Relaxed surfaces of Zr5TaN6 (C2/m)

Miller indices refer to the conventional cell with roughly a = 5.6 Å, b = 9.7 Å, c = 5.6 Å, beta = 109.7°. A slab's termination, or an adsorbate's site, needn't be the most stable one. Unless it was free, the lattice is the bulk crystal's, which may come from another functional.

A (10-1) slab (30 N, 5 Ta and 25 Zr atoms), relaxed in r2SCAN:
60
Lattice="6.4318 0 0 0 9.6563 0 0 0 24.1647" pbc="T T F"
N 3.198 0 7.449
N 3.263 3.275 7.437
N 6.37 3.274 7.438
N 3.263 6.382 7.437
N 6.37 6.383 7.438
N 0.003 0 7.456
Zr 1.595 1.617 7.64
Zr 4.823 1.619 7.636
Zr 1.595 8.04 7.64
Zr 4.823 8.037 7.636
Zr 1.605 4.828 7.665
Ta 4.809 4.828 7.76
Zr 3.218 0 9.798
Ta 6.403 0 9.773
N 1.57 1.57 9.82
N 4.843 1.591 9.811
Zr 0.001 3.217 9.801
Zr 3.203 3.211 9.803
N 4.813 4.828 9.838
Zr 0.001 6.44 9.801
Zr 3.203 6.445 9.803
N 1.57 8.086 9.82
N 4.843 8.066 9.811
N 1.607 4.828 9.872
N 6.429 0 12.037
N 3.205 0 12.128
Zr 1.601 1.609 12.082
Zr 4.817 1.597 12.082
N 0.025 3.243 12.081
N 3.176 3.243 12.084
Ta 1.601 4.828 12.082
Zr 4.817 4.828 12.082
N 0.025 6.414 12.081
N 3.176 6.414 12.084
Zr 1.601 8.047 12.082
Zr 4.817 8.059 12.082
N 1.631 1.57 14.345
N 1.594 4.828 14.293
N 4.821 4.828 14.326
N 1.631 8.086 14.345
Ta 3.23 0 14.392
Zr 6.415 0 14.367
N 4.791 1.591 14.353
Zr 3.201 3.217 14.364
Zr 6.431 3.211 14.362
Zr 3.201 6.44 14.364
Zr 6.431 6.445 14.362
N 4.791 8.066 14.353
Ta 4.825 4.828 16.405
Zr 1.607 1.617 16.525
Zr 4.811 1.619 16.529
Zr 1.596 4.828 16.5
Zr 1.607 8.04 16.525
Zr 4.811 8.037 16.529
N 0.004 0 16.716
N 3.199 0 16.709
N 3.263 3.274 16.727
N 6.371 3.275 16.728
N 3.263 6.383 16.727
N 6.371 6.382 16.728

A (131) slab (30 N, 5 Ta and 25 Zr atoms), relaxed in r2SCAN:
60
Lattice="7.1958 0 0 -2.8834 8.6312 0 0 0 24.1804" pbc="T T F"
N 1.448 2.885 7.445
N 2.963 5.79 7.446
N -0.07 7.182 7.448
N 4.321 1.448 7.458
N -1.446 4.387 7.459
N 4.329 8.58 7.467
Zr 2.168 0.718 7.643
Zr -0.721 2.169 7.65
Zr 3.606 3.617 7.648
Zr 0.718 5.057 7.674
Zr 2.168 7.915 7.654
Ta -2.152 6.481 7.77
Zr 0.01 0.019 9.809
N 2.202 0.741 9.816
Ta 4.319 1.446 9.774
N 6.446 2.157 9.827
Zr 1.446 2.886 9.812
N 3.608 3.572 9.835
Zr -1.438 4.317 9.81
Zr 2.87 5.76 9.81
N -2.155 6.484 9.833
Zr 0.018 7.21 9.819
N 2.165 7.958 9.834
N 0.714 5.043 9.886
N 4.332 1.448 12.041
N -0.001 0.013 12.139
Zr 2.165 0.73 12.09
Zr -0.713 2.165 12.092
N 1.437 2.925 12.087
Zr 3.603 3.604 12.102
N -1.386 4.337 12.089
Ta 0.723 5.046 12.09
N 2.833 5.755 12.092
Zr -2.156 6.488 12.078
N 0.01 7.167 12.093
Zr 2.16 7.927 12.088
N 6.478 2.134 14.346
N 3.602 3.608 14.348
N 0.733 5.049 14.295
N -2.161 6.52 14.345
Ta 0.011 0.015 14.407
N 2.128 0.72 14.364
Zr 4.32 1.442 14.372
Zr 1.429 2.882 14.362
Zr -1.423 4.332 14.371
Zr 2.885 5.775 14.37
Zr 0 7.206 14.368
N 2.197 7.935 14.353
Ta 3.599 3.611 16.41
Zr 2.163 0.743 16.537
Zr -0.721 2.177 16.527
Zr 0.729 5.035 16.506
Zr -2.159 6.475 16.532
Zr 2.168 7.923 16.531
N 0.01 0.012 16.723
N 4.314 1.512 16.713
N 1.517 2.91 16.732
N 5.68 4.302 16.734
N 2.893 5.705 16.721
N -0.001 7.207 16.736
